Relaxed structures from a DFT study of Si on N's site in GaN (P63mc)

They can include metastable forms, forms that only their symmetry keeps from distorting, and reference structures, such as a clean host or a free molecule. Many lattices were held, and may come from another functional. Learned potentials proposed many of the starting structures, and made any amorphous part.

A supercell with the defect (36 Ga, 35 N and 1 Si atoms, charge -1), relaxed in r2SCAN:
72
Lattice="-7.9599 2.7574 5.1846 7.9599 -2.7574 5.1846 4.7759 8.2721 5.1846" pbc="T T T"
N 0.052 1.923 1.954
Ga 1.581 0.904 2.584
Ga -1.589 1.138 2.676
N 6.373 -1.778 4.427
N 1.602 0.918 4.538
N -3.198 3.702 4.549
N 4.767 0.931 4.553
N -1.587 0.993 4.628
N 0.001 3.686 4.552
N 3.171 3.691 4.563
Ga 4.808 -0.918 5.192
Ga 6.364 1.836 5.192
Ga -3.205 1.865 5.195
Ga 0.033 1.856 5.198
Ga 3.179 1.851 5.194
Ga -1.593 4.587 5.198
Ga 1.582 4.628 5.193
Ga 4.77 4.615 5.19
N 4.739 -0.814 7.14
N 0.028 1.818 7.129
N 6.385 1.824 7.14
N -3.17 1.858 7.129
N 3.161 1.88 7.141
N 1.514 4.526 7.139
N 4.83 4.515 7.14
N -4.784 4.599 7.147
N -1.612 4.579 7.148
N 7.95 4.609 7.135
N -0.122 7.348 7.136
N 6.481 7.341 7.135
Si 3.181 7.351 7.116
Ga -1.576 0.93 7.69
Ga 9.55 3.675 7.689
Ga 1.606 0.922 7.794
Ga 4.749 0.989 7.781
Ga 7.988 0.959 7.791
Ga -0.04 3.626 7.788
Ga 6.402 3.64 7.789
Ga -3.202 3.677 7.79
Ga 3.167 3.72 7.769
Ga -4.799 6.43 7.797
Ga -1.66 6.419 7.788
Ga 8.027 6.43 7.795
Ga 0.025 9.186 7.772
Ga 1.391 6.339 7.863
Ga 4.969 6.333 7.863
N 9.5 3.653 9.609
N -3.125 9.159 9.607
N 1.588 0.915 9.747
N -0.015 3.665 9.733
N 3.173 3.681 9.722
N 6.373 3.66 9.735
N -1.611 6.426 9.734
N 7.995 6.427 9.745
N 0.011 9.192 9.721
N 1.53 6.404 9.817
N 4.848 6.399 9.82
Ga 11.149 4.594 10.104
Ga 3.188 7.354 10.283
Ga -0.019 1.824 10.376
Ga 3.17 1.848 10.381
Ga 1.576 4.567 10.381
Ga 4.778 4.559 10.382
Ga 7.973 4.581 10.372
Ga -0.036 7.365 10.383
Ga 6.417 7.361 10.39
Ga -1.599 10.093 10.364
N 1.604 4.593 12.313
N 4.732 4.563 12.315
N 3.196 7.352 12.269
N 6.404 7.372 12.322
Ga 4.808 6.42 12.869

A supercell with the defect (36 Ga, 35 N and 1 Si atoms, charge -1), relaxed in HSE06:
72
Lattice="-7.9599 2.7574 5.1846 7.9599 -2.7574 5.1846 4.7759 8.2721 5.1846" pbc="T T T"
N 0.051 1.924 1.955
Ga 1.58 0.904 2.584
Ga -1.59 1.143 2.677
N 6.373 -1.777 4.427
N 1.602 0.919 4.54
N -3.198 3.702 4.55
N 4.767 0.931 4.554
N -1.587 0.993 4.629
N 0.001 3.687 4.552
N 3.172 3.691 4.563
Ga 4.808 -0.919 5.191
Ga 6.364 1.836 5.19
Ga -3.205 1.865 5.195
Ga 0.032 1.856 5.198
Ga 3.179 1.852 5.193
Ga -1.593 4.588 5.196
Ga 1.582 4.628 5.192
Ga 4.77 4.615 5.189
N 4.738 -0.813 7.14
N 0.027 1.818 7.129
N 6.385 1.825 7.141
N -3.17 1.858 7.13
N 3.162 1.88 7.142
N 1.514 4.525 7.14
N 4.831 4.514 7.141
N -4.784 4.599 7.148
N -1.613 4.578 7.148
N 7.95 4.608 7.135
N -0.122 7.348 7.137
N 6.481 7.341 7.137
Si 3.181 7.351 7.115
Ga -1.577 0.931 7.69
Ga 9.549 3.674 7.688
Ga 1.605 0.922 7.792
Ga 4.748 0.988 7.78
Ga 7.989 0.959 7.79
Ga -0.04 3.626 7.788
Ga 6.402 3.64 7.788
Ga -3.202 3.677 7.789
Ga 3.168 3.72 7.769
Ga -4.798 6.43 7.796
Ga -1.659 6.419 7.787
Ga 8.026 6.43 7.793
Ga 0.025 9.186 7.772
Ga 1.387 6.336 7.864
Ga 4.973 6.33 7.864
N 9.501 3.652 9.609
N -3.125 9.159 9.608
N 1.588 0.916 9.747
N -0.015 3.665 9.733
N 3.174 3.681 9.724
N 6.373 3.66 9.736
N -1.61 6.426 9.734
N 7.995 6.428 9.745
N 0.011 9.192 9.723
N 1.53 6.403 9.817
N 4.849 6.399 9.82
Ga 11.148 4.595 10.096
Ga 3.188 7.354 10.281
Ga -0.019 1.824 10.375
Ga 3.17 1.848 10.381
Ga 1.576 4.567 10.381
Ga 4.778 4.56 10.382
Ga 7.973 4.582 10.371
Ga -0.035 7.364 10.383
Ga 6.416 7.361 10.391
Ga -1.599 10.094 10.364
N 1.604 4.593 12.313
N 4.732 4.563 12.315
N 3.195 7.352 12.271
N 6.403 7.372 12.323
Ga 4.808 6.419 12.87

A supercell with the defect (36 Ga, 35 N and 1 Si atoms, charge -1), relaxed in PBEsol:
72
Lattice="-7.9599 2.7574 5.1846 7.9599 -2.7574 5.1846 4.7759 8.2721 5.1846" pbc="T T T"
N 0.052 1.922 1.954
Ga 1.581 0.904 2.585
Ga -1.588 1.143 2.678
N 6.373 -1.778 4.426
N 1.602 0.918 4.539
N -3.198 3.702 4.549
N 4.767 0.93 4.554
N -1.587 0.994 4.628
N 0.002 3.687 4.552
N 3.171 3.692 4.563
Ga 4.808 -0.92 5.193
Ga 6.364 1.836 5.191
Ga -3.206 1.865 5.196
Ga 0.033 1.856 5.199
Ga 3.179 1.852 5.194
Ga -1.593 4.587 5.197
Ga 1.582 4.629 5.194
Ga 4.769 4.616 5.19
N 4.739 -0.814 7.14
N 0.029 1.817 7.129
N 6.385 1.822 7.14
N -3.169 1.858 7.129
N 3.161 1.882 7.142
N 1.513 4.526 7.14
N 4.83 4.515 7.14
N -4.784 4.599 7.148
N -1.612 4.579 7.147
N 7.949 4.609 7.135
N -0.124 7.349 7.136
Si 3.18 7.35 7.116
N 6.482 7.341 7.135
Ga -1.576 0.93 7.689
Ga 9.55 3.675 7.687
Ga 1.607 0.923 7.795
Ga 4.748 0.99 7.78
Ga 7.989 0.959 7.791
Ga -0.04 3.625 7.788
Ga 6.402 3.639 7.789
Ga -3.201 3.677 7.791
Ga 3.167 3.722 7.769
Ga -4.799 6.43 7.798
Ga -1.661 6.419 7.788
Ga 8.028 6.43 7.795
Ga 0.026 9.186 7.773
Ga 1.384 6.337 7.864
Ga 4.976 6.331 7.865
N 9.5 3.653 9.608
N -3.125 9.159 9.607
N 1.588 0.916 9.748
N -0.015 3.664 9.733
N 3.173 3.681 9.722
N 6.374 3.66 9.735
N -1.612 6.426 9.734
N 7.995 6.428 9.745
N 0.01 9.192 9.722
N 1.529 6.403 9.817
N 4.85 6.399 9.819
Ga 11.148 4.594 10.098
Ga 3.188 7.353 10.277
Ga -0.019 1.822 10.377
Ga 3.17 1.848 10.382
Ga 1.575 4.566 10.381
Ga 4.778 4.559 10.382
Ga 7.973 4.582 10.372
Ga -0.037 7.365 10.383
Ga 6.417 7.361 10.392
Ga -1.6 10.094 10.365
N 1.605 4.593 12.313
N 4.73 4.562 12.314
N 3.196 7.351 12.266
N 6.405 7.372 12.323
Ga 4.809 6.42 12.868

A supercell with the defect (36 Ga, 35 N and 1 Si atoms, charge -1), relaxed in RPBE:
72
Lattice="-7.9599 2.7574 5.1846 7.9599 -2.7574 5.1846 4.7759 8.2721 5.1846" pbc="T T T"
N 0.052 1.922 1.954
Ga 1.578 0.901 2.584
Ga -1.589 1.14 2.677
N 6.373 -1.779 4.424
N 1.603 0.918 4.537
N -3.199 3.703 4.549
N 4.766 0.929 4.556
N -1.587 0.994 4.628
N 0.003 3.687 4.554
N 3.171 3.692 4.566
Ga 4.811 -0.922 5.194
Ga 6.363 1.836 5.192
Ga -3.208 1.866 5.195
Ga 0.035 1.856 5.198
Ga 3.179 1.852 5.195
Ga -1.593 4.586 5.199
Ga 1.583 4.632 5.195
Ga 4.767 4.619 5.192
N 4.739 -0.813 7.14
N 0.031 1.816 7.129
N 6.385 1.822 7.141
N -3.169 1.859 7.129
N 3.16 1.885 7.143
N 1.512 4.527 7.14
N 4.83 4.516 7.14
N -4.785 4.598 7.149
N -1.613 4.578 7.149
N 7.949 4.61 7.135
N -0.125 7.349 7.136
Si 3.18 7.35 7.116
N 6.482 7.34 7.134
Ga -1.575 0.927 7.684
Ga 9.553 3.676 7.682
Ga 1.608 0.922 7.797
Ga 4.747 0.993 7.782
Ga 7.989 0.96 7.793
Ga -0.042 3.624 7.79
Ga 6.404 3.639 7.791
Ga -3.203 3.677 7.793
Ga 3.166 3.727 7.768
Ga -4.8 6.429 7.8
Ga -1.662 6.418 7.789
Ga 8.029 6.429 7.797
Ga 0.029 9.185 7.773
Ga 1.386 6.339 7.864
Ga 4.973 6.333 7.864
N 9.501 3.653 9.606
N -3.125 9.159 9.604
N 1.588 0.915 9.75
N -0.016 3.662 9.734
N 3.173 3.681 9.721
N 6.375 3.66 9.737
N -1.613 6.426 9.735
N 7.996 6.427 9.747
N 0.01 9.193 9.721
N 1.528 6.403 9.817
N 4.851 6.399 9.82
Ga 11.149 4.594 10.101
Ga 3.188 7.353 10.266
Ga -0.021 1.82 10.378
Ga 3.169 1.849 10.383
Ga 1.575 4.564 10.38
Ga 4.778 4.557 10.382
Ga 7.976 4.581 10.374
Ga -0.039 7.366 10.383
Ga 6.419 7.362 10.392
Ga -1.602 10.093 10.365
N 1.605 4.592 12.312
N 4.729 4.561 12.315
N 3.197 7.351 12.26
N 6.408 7.373 12.324
Ga 4.809 6.42 12.863
